Relaxed point defects in MgHg4S5 (I-4m2)

Each is one defect in a periodic cell, named by the atoms that it adds and removes. Nearby atoms may have rearranged, and its site needn't be the most stable one. Unless it was free, the lattice is the bulk crystal's, which may come from another functional.

One S vacancy (Hg36Mg9S44, charge +2), relaxed in r2SCAN+rVV10:
89
Lattice="12.4305 0 0 0 12.4305 0 6.2153 6.2153 14.5235" pbc="T T T"
Mg 12.426 12.413 -0.001
S 4.144 2.064 1.291
S 8.28 2.066 1.29
S 12.432 2.067 1.268
S 4.162 6.206 1.272
S 8.27 6.208 1.274
S 12.43 6.214 1.299
S 4.161 10.352 1.273
S 8.266 10.355 1.275
S 12.431 10.351 1.298
Hg 2.051 2.071 2.728
Hg 10.374 2.085 2.72
Hg 2.105 6.252 2.733
Hg 10.325 6.26 2.739
Hg 2.105 10.33 2.734
Hg 10.324 10.342 2.733
Hg 6.21 2.079 2.768
Hg 6.214 6.221 2.785
Hg 6.211 10.373 2.789
S 2.129 4.134 4.25
S 6.22 4.139 4.269
S 10.314 4.139 4.252
S 2.04 8.288 4.284
S 6.217 8.293 4.262
S 10.394 8.298 4.284
S 2.125 12.44 4.254
S 6.217 12.447 4.272
S 10.311 12.453 4.253
Hg 12.439 4.645 5.397
Hg 12.431 11.925 5.396
Hg 4.139 8.286 5.706
Hg 8.298 8.284 5.707
Hg 4.187 4.22 5.778
Hg 8.257 4.219 5.777
Hg 12.433 8.284 5.832
Hg 4.184 12.349 5.781
Hg 8.257 12.347 5.778
S 4.117 14.501 7.196
S 8.305 14.5 7.197
S 4.178 6.25 7.258
S 8.251 6.249 7.259
S 12.428 6.194 7.324
S 4.177 10.321 7.26
S 8.251 10.32 7.26
S 12.43 10.377 7.322
Hg 10.276 6.25 8.743
Hg 14.58 6.255 8.738
Hg 10.278 10.326 8.74
Hg 14.578 10.323 8.74
Hg 6.209 14.504 8.686
Hg 6.214 6.211 8.809
Hg 6.213 10.363 8.811
Hg 9.853 14.502 9.121
Hg 15.002 14.498 9.125
S 10.377 8.288 10.246
S 14.501 8.287 10.248
S 6.226 12.462 10.232
S 6.219 16.542 10.234
S 6.223 8.286 10.259
S 10.382 12.382 10.264
S 14.501 12.375 10.269
S 10.372 16.623 10.266
S 14.495 16.626 10.262
Hg 8.303 8.282 11.731
Hg 12.441 8.281 11.747
Hg 16.581 8.282 11.734
Hg 8.27 12.393 11.781
Hg 12.442 12.442 11.798
Hg 16.624 12.391 11.783
Hg 8.259 16.606 11.784
Hg 12.438 16.552 11.791
Hg 16.611 16.605 11.781
S 8.284 6.232 13.246
S 12.426 6.216 13.227
S 16.568 6.23 13.245
S 8.287 10.336 13.243
S 12.428 10.348 13.227
S 16.572 10.337 13.245
S 8.282 14.499 13.218
S 16.575 14.499 13.217
S 12.429 14.5 13.25
Mg 10.361 6.213 14.521
Mg 14.491 6.214 14.521
Mg 10.362 10.344 14.52
Mg 14.494 10.347 14.52
Mg 6.215 10.366 14.522
Mg 10.343 14.494 14.518
Mg 14.514 14.496 14.52
Mg 18.643 14.497 14.52

One S vacancy (Hg36Mg9S44, charge -2), loosely relaxed in r2SCAN+rVV10:
89
Lattice="12.4305 0 0 0 12.4305 0 6.2153 6.2153 14.5235" pbc="T T T"
Mg 4.139 8.261 0.024
Mg 8.305 8.304 0.033
Mg 8.317 12.407 0.002
S 12.413 2.08 1.249
S 4.114 2.095 1.289
S 8.318 2.058 1.296
S 8.274 6.211 1.3
S 12.429 6.209 1.289
S 4.166 10.357 1.283
S 12.42 10.361 1.284
S 4.047 6.2 1.359
S 8.384 10.371 1.357
Hg 2.028 2.087 2.832
Hg 6.208 2.072 2.779
Hg 6.177 6.23 2.776
Hg 10.365 6.176 2.814
Hg 2.066 10.375 2.788
Hg 6.248 10.353 2.775
Hg 10.373 2.036 2.868
Hg 1.969 6.095 2.959
Hg 10.453 10.488 2.967
S 10.34 4.145 4.304
S 6.131 4.153 4.276
S 2.068 8.279 4.274
S 6.215 8.29 4.296
S 10.357 8.291 4.271
S 2.088 12.418 4.27
S 6.315 12.428 4.278
S 14.213 4.055 4.473
S 10.679 12.511 4.491
Hg 4.012 4.08 5.727
Hg 4.194 12.461 5.717
Hg 8.448 12.488 5.73
Hg 8.228 4.092 5.752
Hg 4.128 8.27 5.805
Hg 8.303 8.294 5.809
Hg 12.424 8.28 5.804
Hg 12.141 3.728 6.258
Hg 12.827 12.861 6.311
S 12.428 10.369 7.235
S 4.105 6.173 7.258
S 8.302 6.198 7.264
S 12.42 6.202 7.25
S 4.129 10.371 7.254
S 8.322 10.393 7.259
S 4.126 14.487 7.267
S 8.298 14.497 7.287
Hg 10.789 14.889 8.216
Hg 14.081 14.204 8.255
Hg 6.202 6.198 8.714
Hg 6.224 10.377 8.709
Hg 6.204 14.496 8.711
Hg 14.443 6.081 8.79
Hg 10.394 6.262 8.802
Hg 14.454 10.299 8.767
Hg 10.415 10.517 8.789
S 10.443 12.743 10.031
S 14.415 16.277 10.041
S 14.514 8.201 10.242
S 6.221 8.287 10.22
S 10.358 8.385 10.239
S 6.222 12.429 10.247
S 14.505 12.411 10.213
S 6.211 16.568 10.245
S 10.347 16.588 10.25
Hg 8.418 12.524 11.551
Hg 16.456 16.469 11.558
Hg 16.593 8.244 11.742
Hg 8.283 8.318 11.741
Hg 12.433 8.276 11.737
Hg 12.396 12.439 11.651
Hg 16.538 12.433 11.706
Hg 12.448 16.526 11.685
Hg 8.305 16.568 11.732
S 16.562 6.115 13.162
S 8.289 6.237 13.235
S 12.454 6.183 13.228
S 16.573 10.342 13.217
S 12.42 10.385 13.222
S 8.303 10.455 13.158
S 8.293 14.49 13.235
S 16.571 14.498 13.228
S 12.441 14.481 13.268
Mg 10.368 6.222 14.522
Mg 18.624 6.208 14.495
Mg 6.236 10.375 14.482
Mg 10.338 10.388 14.515
Mg 14.504 10.357 14.52
Mg 6.216 14.499 14.52

One S vacancy (Hg36Mg9S44, charge -1, atomic moments summing to 0.7 μB), relaxed in r2SCAN+rVV10:
89
Lattice="12.4305 0 0 0 12.4305 0 6.2153 6.2153 14.5235" pbc="T T T"
Mg 4.134 8.276 0.046
Mg 8.316 12.406 0.002
Mg 8.308 8.287 0.055
S 12.42 2.079 1.233
S 4.112 2.086 1.287
S 8.319 2.064 1.293
S 8.308 6.196 1.346
S 12.42 6.201 1.294
S 4.137 10.37 1.326
S 12.434 10.368 1.288
S 4.057 6.199 1.362
S 8.374 10.371 1.363
Hg 2.034 2.067 2.819
Hg 6.209 2.075 2.769
Hg 10.379 2.069 2.835
Hg 6.182 6.229 2.78
Hg 2.046 10.389 2.849
Hg 6.244 10.359 2.779
Hg 1.972 6.119 2.935
Hg 10.395 6.166 2.876
Hg 10.455 10.455 2.934
S 6.154 4.143 4.287
S 2.066 8.276 4.302
S 6.218 8.292 4.292
S 10.368 8.294 4.302
S 6.291 12.441 4.288
S 2.035 12.451 4.346
S 10.416 4.105 4.387
S 14.267 4.054 4.452
S 10.602 12.514 4.454
Hg 4.047 4.077 5.749
Hg 8.238 4.113 5.749
Hg 4.191 12.448 5.728
Hg 4.148 8.269 5.804
Hg 8.29 8.296 5.806
Hg 12.432 8.28 5.832
Hg 8.398 12.49 5.755
Hg 12.278 3.652 6.233
Hg 12.624 12.913 6.218
S 12.404 6.121 7.222
S 12.45 10.441 7.212
S 4.105 6.175 7.259
S 8.297 6.205 7.262
S 4.134 10.366 7.256
S 8.322 10.392 7.259
S 4.051 14.473 7.295
S 8.372 14.52 7.307
Hg 14.014 14.347 8.285
Hg 10.845 14.693 8.302
Hg 6.199 6.217 8.713
Hg 6.226 10.361 8.712
Hg 6.209 14.503 8.685
Hg 14.438 6.116 8.768
Hg 10.38 6.26 8.789
Hg 14.473 10.305 8.769
Hg 10.42 10.466 8.764
S 14.466 12.483 10.13
S 10.446 12.67 10.064
S 14.414 16.337 10.066
S 14.504 8.222 10.23
S 6.222 8.288 10.225
S 10.371 8.359 10.23
S 6.225 12.438 10.216
S 10.383 16.535 10.172
S 6.206 16.567 10.217
Hg 8.385 12.528 11.584
Hg 16.526 12.463 11.642
Hg 16.48 16.474 11.583
Hg 8.288 8.315 11.739
Hg 12.437 8.277 11.747
Hg 16.591 8.25 11.739
Hg 12.432 12.448 11.684
Hg 8.321 16.548 11.667
Hg 12.428 16.533 11.7
S 16.561 6.127 13.157
S 8.302 6.207 13.192
S 12.447 6.182 13.23
S 8.303 10.445 13.155
S 12.426 10.387 13.225
S 16.558 10.377 13.172
S 8.3 14.506 13.23
S 16.563 14.489 13.224
S 12.439 14.488 13.286
Mg 6.208 6.204 14.474
Mg 6.219 10.378 14.462
Mg 10.337 10.385 14.516
Mg 14.513 10.366 14.521
Mg 6.215 14.499 14.52
Mg 10.358 18.642 14.521

One Mg vacancy (Hg36Mg8S45, charge -2), relaxed in r2SCAN+rVV10:
89
Lattice="12.4305 0 0 0 12.4305 0 6.2153 6.2153 14.5235" pbc="T T T"
Mg 4.127 4.131 0
Mg 8.291 4.13 -0.001
Mg 12.425 4.107 0.021
Mg 8.294 8.295 0
Mg 12.427 8.319 0.019
S 12.427 1.968 1.124
S 12.42 10.457 1.123
S 4.128 2.072 1.302
S 8.284 2.069 1.302
S 4.134 6.215 1.291
S 8.289 6.213 1.292
S 12.427 6.214 1.285
S 4.141 10.358 1.302
S 8.291 10.354 1.304
Hg 1.916 10.4 2.643
Hg 1.905 2.088 2.665
Hg 10.504 2.071 2.651
Hg 10.513 10.357 2.667
Hg 6.203 2.069 2.76
Hg 2.051 6.234 2.813
Hg 6.21 6.225 2.787
Hg 10.371 6.22 2.812
Hg 6.218 10.375 2.764
S 2.082 12.444 4.234
S 10.346 12.434 4.227
S 2.082 4.128 4.268
S 6.216 4.145 4.281
S 10.347 4.114 4.264
S 2.079 8.339 4.257
S 6.211 8.296 4.285
S 10.345 8.317 4.273
S 6.215 12.437 4.286
Hg 12.429 4.148 5.744
Hg 12.439 8.285 5.742
Hg 4.115 12.427 5.739
Hg 8.321 12.429 5.735
Hg 12.426 12.429 5.685
Hg 4.14 4.15 5.775
Hg 8.296 4.147 5.774
Hg 4.125 8.283 5.77
Hg 8.288 8.283 5.78
S 12.426 10.373 7.242
S 12.428 14.49 7.24
S 4.152 6.219 7.28
S 8.27 6.214 7.282
S 12.429 6.218 7.261
S 4.15 10.366 7.262
S 8.274 10.369 7.263
S 4.147 14.494 7.26
S 8.275 14.493 7.26
Hg 10.359 10.351 8.75
Hg 14.494 10.355 8.747
Hg 10.36 14.511 8.745
Hg 14.494 14.514 8.749
Hg 6.21 6.225 8.837
Hg 10.359 6.223 8.777
Hg 14.496 6.221 8.784
Hg 6.212 10.33 8.788
Hg 6.21 14.534 8.781
S 6.218 12.434 10.236
S 10.358 12.433 10.239
S 14.509 12.433 10.239
S 6.221 8.302 10.296
S 10.327 8.3 10.26
S 14.541 8.303 10.259
S 6.22 16.565 10.286
S 10.336 16.566 10.252
S 14.538 16.566 10.257
Hg 12.439 8.27 11.707
Hg 12.435 12.428 11.735
Hg 12.439 16.589 11.714
Hg 8.282 12.438 11.76
Hg 16.588 12.43 11.761
Hg 8.29 8.134 11.879
Hg 16.593 8.132 11.871
Hg 8.293 16.734 11.851
Hg 16.593 16.729 11.863
S 12.421 6.217 13.237
S 8.282 10.359 13.22
S 12.424 10.353 13.231
S 16.568 10.355 13.222
S 8.283 14.513 13.218
S 12.426 14.506 13.231
S 16.569 14.507 13.219
S 8.173 6.21 13.398
S 16.664 6.215 13.399
Mg 10.314 6.214 14.501
Mg 14.526 6.211 14.503
Mg 10.342 14.512 14.522

One Hg vacancy (Hg35Mg9S45, charge -2), relaxed in r2SCAN+rVV10:
89
Lattice="12.4305 0 0 0 12.4305 0 6.2153 6.2153 14.5235" pbc="T T T"
Mg 4.138 4.131 0.018
Mg 8.287 4.134 0.016
Mg 12.428 4.126 0.018
Mg 4.14 8.292 0.018
Mg 8.289 8.292 0.019
Mg 12.428 8.298 0.019
Mg 4.143 12.43 0.015
Mg 8.286 12.428 0.014
Mg 12.428 12.43 0.018
S 4.118 2.065 1.319
S 8.302 2.066 1.314
S 12.428 2.068 1.304
S 4.136 6.212 1.297
S 8.291 6.213 1.298
S 12.427 6.212 1.281
S 4.126 10.362 1.316
S 8.31 10.362 1.316
S 12.429 10.36 1.302
Hg 6.209 2.045 2.809
Hg 2.052 6.23 2.829
Hg 6.212 6.221 2.806
Hg 10.371 6.217 2.834
Hg 6.218 10.395 2.81
Hg 2.052 1.914 2.895
Hg 10.36 1.913 2.886
Hg 2.06 10.535 2.881
Hg 10.37 10.526 2.894
S 2.052 4.132 4.263
S 6.218 4.143 4.293
S 10.387 4.125 4.266
S 2.046 8.318 4.263
S 6.214 8.295 4.294
S 10.386 8.309 4.266
S 6.224 12.434 4.348
S 10.635 12.438 4.466
S 14.23 12.432 4.471
Hg 3.989 12.428 5.647
Hg 8.46 12.433 5.668
Hg 4.109 4.103 5.767
Hg 8.333 4.102 5.766
Hg 4.1 8.326 5.765
Hg 8.33 8.327 5.764
Hg 12.444 3.971 5.863
Hg 12.436 8.431 5.875
S 12.428 10.618 7.069
S 12.424 14.227 7.078
S 4.135 6.215 7.247
S 8.289 6.215 7.245
S 12.429 6.203 7.196
S 4.126 10.384 7.27
S 8.301 10.382 7.274
S 4.128 14.474 7.269
S 8.303 14.479 7.277
Hg 10.514 10.365 8.635
Hg 14.344 10.375 8.631
Hg 10.513 14.519 8.643
Hg 14.348 14.504 8.627
Hg 6.212 6.219 8.731
Hg 10.385 6.222 8.726
Hg 14.469 6.22 8.732
Hg 6.211 10.38 8.711
Hg 6.212 14.487 8.715
S 6.22 8.294 10.237
S 10.366 8.313 10.217
S 14.507 8.316 10.212
S 10.362 12.434 10.214
S 14.512 12.434 10.217
S 14.505 16.549 10.214
S 6.22 16.57 10.237
S 10.364 16.559 10.223
S 6.222 12.431 10.259
Hg 8.303 8.29 11.719
Hg 12.441 8.292 11.715
Hg 16.57 8.29 11.719
Hg 8.325 12.426 11.712
Hg 12.437 12.427 11.688
Hg 16.555 12.426 11.714
Hg 8.299 16.566 11.726
Hg 12.441 16.563 11.721
Hg 16.569 16.565 11.72
S 8.289 6.215 13.23
S 12.43 6.214 13.233
S 16.57 6.214 13.227
S 8.285 10.357 13.238
S 12.428 10.359 13.241
S 16.572 10.356 13.238
S 8.286 14.498 13.239
S 12.43 14.496 13.243
S 16.572 14.499 13.238

One interstitial S atom (Hg36Mg9S46, charge -2), loosely relaxed in r2SCAN+rVV10:
91
Lattice="12.4305 0 0 0 12.4305 0 6.2153 6.2153 14.5235" pbc="T T T"
Mg 4.16 8.279 0.016
Mg 8.458 8.296 0.206
Mg 12.312 8.298 0.179
S 12.631 10.572 1.141
S 8.241 2.077 1.242
S 12.468 2.079 1.239
S 8.145 6.028 1.206
S 12.575 6.021 1.169
S 8.104 10.564 1.172
S 4.14 2.065 1.262
S 4.143 6.196 1.279
S 4.144 10.358 1.281
S 10.399 8.338 1.737
Hg 10.354 2.09 2.625
Hg 2.025 6.229 2.735
Hg 2.078 2.079 2.78
Hg 6.198 2.078 2.782
Hg 6.237 6.226 2.756
Hg 2.038 10.353 2.758
Hg 6.24 10.354 2.762
Hg 10.345 6.248 3.01
Hg 10.358 10.403 2.985
S 10.362 4.11 4.238
S 10.359 12.489 4.247
S 2.108 4.143 4.276
S 6.175 4.137 4.285
S 2.074 8.283 4.279
S 6.206 8.286 4.288
S 2.113 12.445 4.28
S 6.172 12.446 4.283
S 10.307 8.265 4.933
Hg 8.268 4.14 5.714
Hg 12.459 4.14 5.722
Hg 4.138 8.279 5.747
Hg 8.253 12.416 5.724
Hg 12.467 12.419 5.726
Hg 4.137 4.105 5.814
Hg 4.142 12.467 5.822
Hg 12.544 8.265 5.89
Hg 8.11 8.255 5.983
S 8.32 14.495 7.226
S 12.398 14.496 7.228
S 8.195 6.087 7.342
S 12.508 6.114 7.313
S 4.14 6.212 7.258
S 4.142 10.352 7.252
S 8.206 10.446 7.317
S 12.501 10.43 7.292
S 4.14 14.503 7.344
Hg 10.362 6.087 8.644
Hg 10.363 10.489 8.637
Hg 6.143 6.156 8.831
Hg 14.55 6.17 8.808
Hg 6.159 10.391 8.806
Hg 14.541 10.382 8.786
Hg 6.288 14.505 8.752
Hg 10.357 14.503 8.779
Hg 14.428 14.504 8.764
S 10.371 8.288 9.979
S 6.202 8.281 10.217
S 14.523 8.283 10.214
S 14.448 12.436 10.248
S 6.259 12.447 10.256
S 10.365 12.445 10.273
S 6.246 16.534 10.285
S 14.468 16.548 10.273
S 10.368 16.551 10.279
Hg 8.405 8.291 11.535
Hg 12.336 8.291 11.545
Hg 16.578 8.291 11.733
Hg 16.564 12.449 11.657
Hg 16.567 16.541 11.728
Hg 8.302 12.485 11.815
Hg 12.417 12.491 11.828
Hg 8.308 16.514 11.823
Hg 12.422 16.508 11.832
S 8.356 6.29 13.096
S 12.356 6.285 13.106
S 8.344 10.288 13.109
S 12.366 10.291 13.119
S 16.592 14.47 13.089
S 16.566 6.222 13.188
S 16.564 10.363 13.178
S 8.244 14.495 13.326
S 12.516 14.496 13.342
Mg 6.285 6.306 14.372
Mg 14.424 6.295 14.386
Mg 6.27 10.289 14.381
Mg 14.436 10.3 14.399
Mg 10.351 10.356 14.494
Mg 10.352 18.629 14.498

One interstitial S atom (Hg36Mg9S46, charge -1, atomic moments summing to 0.7 μB), loosely relaxed in r2SCAN+rVV10:
91
Lattice="12.4305 0 0 0 12.4305 0 6.2153 6.2153 14.5235" pbc="T T T"
Mg 4.163 8.28 0.009
Mg 8.456 8.29 0.121
Mg 12.327 8.293 0.088
S 12.528 6.045 1.216
S 8.192 6.055 1.248
S 8.168 10.531 1.234
S 12.561 10.545 1.203
S 4.14 2.066 1.268
S 8.252 2.077 1.26
S 12.456 2.078 1.26
S 4.142 6.204 1.287
S 4.144 10.356 1.288
S 10.415 8.324 1.628
Hg 10.353 2.089 2.664
Hg 2.082 2.082 2.782
Hg 6.195 2.081 2.783
Hg 2.043 6.232 2.756
Hg 6.224 6.234 2.773
Hg 6.222 10.349 2.787
Hg 2.055 10.355 2.774
Hg 10.354 10.408 2.945
Hg 10.35 6.227 2.965
S 2.1 4.146 4.276
S 6.182 4.141 4.281
S 10.361 4.126 4.258
S 2.048 8.287 4.284
S 6.224 8.286 4.302
S 2.105 12.446 4.277
S 6.182 12.446 4.281
S 10.363 12.478 4.261
S 10.308 8.294 4.765
Hg 8.257 4.132 5.731
Hg 12.467 4.133 5.739
Hg 4.131 8.281 5.731
Hg 8.254 12.418 5.738
Hg 12.475 12.424 5.744
Hg 4.14 4.119 5.803
Hg 4.144 12.451 5.809
Hg 12.498 8.261 5.9
Hg 8.164 8.252 5.986
S 4.137 10.347 7.246
S 8.319 14.494 7.231
S 12.398 14.497 7.234
S 8.222 6.104 7.334
S 12.474 6.133 7.305
S 4.136 6.219 7.251
S 8.232 10.429 7.311
S 12.467 10.413 7.286
S 4.14 14.503 7.313
Hg 10.359 6.122 8.701
Hg 10.359 10.454 8.694
Hg 6.265 14.507 8.739
Hg 14.453 14.505 8.75
Hg 6.147 6.182 8.808
Hg 14.539 6.193 8.787
Hg 6.164 10.372 8.783
Hg 14.527 10.362 8.765
Hg 10.356 14.503 8.779
S 10.37 8.288 10.074
S 6.208 8.284 10.226
S 14.511 8.284 10.222
S 6.266 12.439 10.225
S 14.442 12.428 10.217
S 14.459 16.561 10.241
S 10.368 12.448 10.278
S 6.254 16.549 10.252
S 10.37 16.55 10.282
Hg 8.368 8.29 11.603
Hg 12.369 8.289 11.618
Hg 16.565 12.414 11.608
Hg 16.575 8.289 11.727
Hg 16.567 16.566 11.678
Hg 8.292 12.473 11.788
Hg 12.432 12.483 11.804
Hg 8.298 16.525 11.795
Hg 12.435 16.515 11.809
S 16.595 14.468 13.008
S 8.33 6.262 13.143
S 16.564 6.213 13.183
S 12.381 6.257 13.152
S 8.323 10.314 13.15
S 12.385 10.318 13.159
S 16.563 10.366 13.175
S 8.255 14.496 13.309
S 12.514 14.496 13.331
Mg 6.251 6.299 14.405
Mg 14.455 6.283 14.423
Mg 6.242 10.292 14.41
Mg 14.463 10.305 14.427
Mg 10.352 10.357 14.503
Mg 10.352 18.634 14.506

One interstitial Mg atom (Hg36Mg10S45, charge +2), relaxed in r2SCAN+rVV10:
91
Lattice="12.4305 0 0 0 12.4305 0 6.2153 6.2153 14.5235" pbc="T T T"
Mg 8.291 4.127 0.006
Mg 12.419 4.124 0.004
S 8.29 2.049 1.313
S 12.423 2.047 1.313
S 4.14 2.055 1.27
S 4.14 6.193 1.273
S 8.288 6.204 1.316
S 12.425 6.202 1.314
S 4.139 10.338 1.27
S 8.247 10.342 1.251
S 12.461 10.341 1.251
Hg 10.352 10.359 2.586
Hg 10.355 2.193 2.747
Hg 10.356 6.056 2.741
Hg 2.09 2.12 2.759
Hg 6.188 2.12 2.758
Hg 2.091 6.197 2.767
Hg 6.186 6.2 2.766
Hg 2.082 10.368 2.755
Hg 6.192 10.363 2.755
S 2.113 8.291 4.232
S 6.176 8.29 4.235
S 2.117 12.438 4.224
S 6.174 12.437 4.222
S 2.083 4.148 4.283
S 6.206 4.149 4.281
S 10.362 8.35 4.339
S 10.36 12.35 4.345
S 10.361 4.13 4.369
Hg 4.148 4.129 5.778
Hg 8.227 4.117 5.79
Hg 12.497 4.12 5.792
Hg 8.126 8.093 5.769
Hg 12.604 8.095 5.777
Hg 4.145 8.211 5.769
Mg 10.361 10.347 5.774
Hg 4.148 12.48 5.764
Hg 8.107 12.587 5.775
Hg 12.616 12.588 5.777
S 4.144 10.349 7.185
S 8.359 10.342 7.197
S 12.361 10.345 7.199
S 4.138 6.193 7.274
S 8.283 6.157 7.317
S 12.424 6.159 7.319
S 4.138 14.499 7.273
S 8.281 14.523 7.325
S 12.426 14.524 7.326
Hg 6.182 6.181 8.785
Hg 10.35 6.185 8.801
Hg 14.522 6.179 8.788
Hg 6.068 10.349 8.821
Hg 14.654 10.349 8.825
Hg 6.176 14.528 8.794
Hg 10.352 14.503 8.807
Hg 14.528 14.528 8.795
Hg 10.358 10.341 8.962
S 6.246 8.276 10.227
S 14.493 8.275 10.23
S 6.239 12.422 10.228
S 14.488 12.423 10.229
S 10.37 8.234 10.289
S 10.362 12.45 10.29
S 6.217 16.569 10.278
S 10.366 16.56 10.276
S 14.514 16.568 10.281
Hg 16.59 8.278 11.719
Hg 16.582 12.404 11.72
Hg 8.288 8.273 11.773
Hg 12.459 8.274 11.776
Hg 8.279 12.409 11.773
Hg 12.451 12.41 11.771
Hg 8.296 16.554 11.759
Hg 12.44 16.553 11.762
Hg 16.585 16.558 11.78
S 8.282 6.2 13.235
S 12.428 6.2 13.236
S 16.57 6.221 13.226
S 8.273 10.341 13.245
S 12.438 10.343 13.246
S 16.57 10.343 13.226
S 8.278 14.482 13.238
S 12.428 14.481 13.239
S 16.568 14.466 13.224
Mg 6.21 6.212 14.505
Mg 14.5 6.213 14.505
Mg 10.355 10.34 14.511
Mg 10.353 14.479 14.513
Mg 14.502 14.468 14.508
Mg 18.635 14.467 14.507
Mg 10.355 18.626 14.513

One interstitial Hg atom (Hg37Mg9S45, charge +2), loosely relaxed in r2SCAN+rVV10:
91
Lattice="12.4305 0 0 0 12.4305 0 6.2153 6.2153 14.5235" pbc="T T T"
S 7.991 10.327 1.1
S 8.233 2.047 1.244
S 12.47 2.048 1.244
S 4.135 2.065 1.238
S 4.136 6.194 1.234
S 8.229 6.206 1.234
S 12.478 6.201 1.231
S 12.679 10.327 1.154
S 4.127 10.344 1.263
Hg 10.33 10.302 1.276
Hg 10.35 2.186 2.574
Hg 10.353 6.126 2.551
Hg 2.101 2.141 2.745
Hg 6.163 2.132 2.745
Hg 2.103 6.153 2.741
Hg 6.164 6.164 2.741
Hg 2.278 10.348 3.023
Hg 6.017 10.35 2.985
S 10.354 4.16 4.203
S 6.221 12.486 4.25
S 2.081 4.144 4.279
S 6.204 4.145 4.269
S 2.087 8.208 4.269
S 6.223 8.221 4.259
Hg 10.389 10.381 4.252
S 2.081 12.495 4.259
S 10.386 8.036 4.424
S 10.383 12.715 4.455
Hg 8.3 4.132 5.702
Hg 12.409 4.134 5.696
Hg 4.15 4.135 5.779
Hg 4.167 8.243 5.796
Hg 4.161 12.456 5.782
Hg 8.171 8.169 5.888
Hg 12.608 8.17 5.929
Hg 8.15 12.543 5.894
Hg 12.623 12.542 5.938
S 4.144 10.352 7.209
S 8.24 10.353 7.191
S 12.476 10.353 7.219
S 8.257 6.12 7.299
S 12.449 6.112 7.311
S 4.137 6.191 7.264
S 4.134 14.505 7.257
S 8.25 14.589 7.308
S 12.452 14.6 7.319
Hg 10.342 10.34 8.621
Hg 10.346 6.208 8.749
Hg 6.179 6.192 8.783
Hg 14.529 6.184 8.792
Hg 6.182 10.347 8.751
Hg 14.553 10.35 8.767
Hg 6.165 14.519 8.79
Hg 10.345 14.497 8.751
Hg 14.538 14.526 8.799
S 10.359 8.312 10.144
S 10.356 12.382 10.129
S 6.215 8.279 10.226
S 14.522 8.276 10.23
S 6.214 12.419 10.218
S 14.52 12.425 10.225
S 10.364 16.567 10.198
S 6.21 16.57 10.271
S 14.518 16.57 10.286
Hg 12.404 8.323 11.64
Hg 8.331 12.373 11.645
Hg 12.394 12.36 11.627
Hg 8.329 8.312 11.658
Hg 16.592 8.304 11.719
Hg 16.59 12.384 11.709
Hg 8.323 16.565 11.691
Hg 12.405 16.566 11.705
Hg 16.588 16.573 11.742
S 8.333 6.232 13.132
S 12.347 6.245 13.121
S 12.34 14.444 13.101
S 8.347 14.457 13.114
S 8.29 10.347 13.179
S 12.418 10.346 13.178
S 16.566 10.347 13.24
S 16.566 6.215 13.263
S 16.568 14.48 13.253
Mg 6.301 6.247 14.406
Mg 14.388 6.264 14.38
Mg 6.314 14.423 14.38
Mg 14.381 14.406 14.352
Mg 10.343 6.21 14.488
Mg 6.236 10.334 14.467
Mg 10.353 10.343 14.459
Mg 14.468 10.337 14.472
Mg 10.347 14.48 14.482

S in place of one Mg atom (Hg36Mg8S46, charge +2), loosely relaxed in r2SCAN+rVV10:
90
Lattice="12.4305 0 0 0 12.4305 0 6.2153 6.2153 14.5235" pbc="T T T"
Mg 8.228 4.183 0.005
Mg 12.432 8.223 0.008
Mg 4.126 8.286 0.001
Mg 8.237 8.314 0.017
Mg 8.259 12.462 0.111
S 12.224 1.848 1.186
S 4.109 2.077 1.253
S 8.25 2.119 1.314
S 12.413 6.124 1.278
S 4.14 6.221 1.292
S 8.261 6.24 1.291
S 4.142 10.36 1.285
S 8.292 10.378 1.315
S 12.4 10.263 1.363
Hg 2.068 6.247 2.746
Hg 10.333 6.252 2.748
Hg 2.069 10.348 2.746
Hg 6.153 2.118 2.816
Hg 6.197 6.232 2.796
Hg 10.35 10.278 2.818
Hg 6.193 10.382 2.803
Hg 2.427 1.985 3.084
Hg 10.022 2.019 3.09
S 2.012 4.152 4.243
S 6.194 4.169 4.296
S 10.372 4.179 4.273
S 10.345 8.238 4.319
S 2.055 8.279 4.261
S 6.215 8.306 4.271
S 2.057 12.339 4.349
S 10.374 12.346 4.337
S 6.182 12.459 4.28
Hg 4.133 8.318 5.72
Hg 12.414 4.123 5.81
Hg 4.093 4.153 5.756
Hg 8.277 4.176 5.774
Hg 8.259 8.271 5.777
Hg 12.439 8.259 5.763
Hg 8.236 12.402 5.781
Hg 4.167 12.392 5.864
Hg 12.423 12.459 5.876
S 4.123 6.232 7.221
S 8.307 14.504 7.229
S 8.299 6.215 7.276
S 12.436 6.202 7.262
S 4.137 10.317 7.304
S 8.296 10.344 7.259
S 12.438 10.327 7.253
S 4.121 14.521 7.265
S 12.425 14.52 7.315
Hg 6.175 6.232 8.679
Hg 14.512 6.222 8.717
Hg 6.242 10.384 8.745
Hg 10.368 10.394 8.735
Hg 6.235 14.506 8.693
Hg 10.369 6.213 8.756
Hg 14.47 10.364 8.765
Hg 10.316 14.507 8.786
Hg 14.503 14.536 8.792
S 6.315 8.275 10.212
S 10.431 8.304 10.195
S 10.354 12.429 10.249
S 14.49 12.437 10.247
S 6.195 12.452 10.235
S 6.312 16.596 10.2
S 10.402 16.583 10.245
S 14.484 8.264 10.256
S 14.525 16.627 10.289
Hg 16.639 8.576 11.462
Hg 16.682 16.237 11.503
Hg 8.418 8.294 11.715
Hg 8.276 12.443 11.707
Hg 12.423 12.431 11.738
Hg 16.562 12.46 11.715
Hg 12.418 8.294 11.779
Hg 8.355 16.548 11.759
Hg 12.436 16.559 11.772
S 8.374 6.228 13.139
S 12.489 6.218 13.247
S 8.251 10.349 13.211
S 12.387 10.368 13.24
S 16.511 10.367 13.221
S 8.271 14.487 13.236
S 12.409 14.496 13.237
S 16.713 6.368 13.305
S 16.552 14.5 13.281
Mg 6.17 10.345 14.418
S 18.37 6.445 14.497
Mg 10.311 10.391 14.514
Mg 10.389 18.63 14.513
